Relaxed surfaces of LiCuSi (Pnma)

Miller indices refer to the conventional cell with roughly a = 6.5 Å, b = 4.0 Å, c = 6.7 Å. A slab's termination, or an adsorbate's site, needn't be the most stable one. Unless it was free, the lattice is the bulk crystal's, which may come from another functional.

A (210) slab (20 Cu, 20 Li and 20 Si atoms), relaxed in r2SCAN:
60
Lattice="6.6539 0 0 0 10.165 0 0 0 25.7541" pbc="T T F"
Li 4.757 2.469 7.181
Li 5.223 7.551 7.181
Li 2.087 4.196 7.919
Li 1.24 9.278 7.919
Cu 5.655 0.268 8.157
Cu 4.326 5.351 8.157
Si 0.527 1.97 8.291
Si 2.8 7.052 8.291
Si 6.306 4.256 8.607
Si 3.675 9.338 8.607
Cu 2.737 1.402 8.799
Cu 0.59 6.485 8.799
Si 4.048 3.456 9.503
Si 5.932 8.539 9.503
Cu 0.41 0.379 10.311
Li 4.597 1.04 10.29
Cu 2.917 5.462 10.311
Li 5.384 6.122 10.29
Cu 6.236 2.887 10.467
Cu 3.745 7.969 10.467
Si 0.788 4.865 10.984
Si 2.539 9.947 10.984
Li 2.07 2.422 11.066
Li 1.257 7.504 11.066
Si 5.991 1.413 12.205
Li 4.542 3.873 12.21
Si 3.99 6.496 12.205
Li 5.439 8.955 12.21
Cu 3.755 0.75 12.833
Cu 6.225 5.832 12.833
Cu 0.428 3.343 12.922
Cu 2.898 8.425 12.922
Li 1.215 0.22 13.544
Si 2.664 2.679 13.549
Li 2.112 5.303 13.544
Si 0.663 7.762 13.549
Li 5.397 1.671 14.689
Li 4.584 6.754 14.689
Si 5.866 4.311 14.771
Si 4.115 9.393 14.771
Cu 2.909 1.206 15.287
Cu 0.418 6.289 15.287
Cu 3.737 3.714 15.444
Cu 6.244 8.796 15.444
Li 1.27 3.053 15.465
Li 2.057 8.135 15.465
Si 0.721 0.637 16.251
Si 2.605 5.719 16.251
Cu 6.064 2.691 16.955
Cu 3.917 7.773 16.955
Si 0.348 4.92 17.147
Si 2.979 10.002 17.147
Si 3.854 2.123 17.463
Si 6.127 7.206 17.463
Cu 2.328 3.824 17.597
Cu 0.999 8.907 17.597
Li 4.567 4.98 17.835
Li 5.414 10.062 17.835
Li 1.431 1.624 18.573
Li 1.896 6.706 18.573
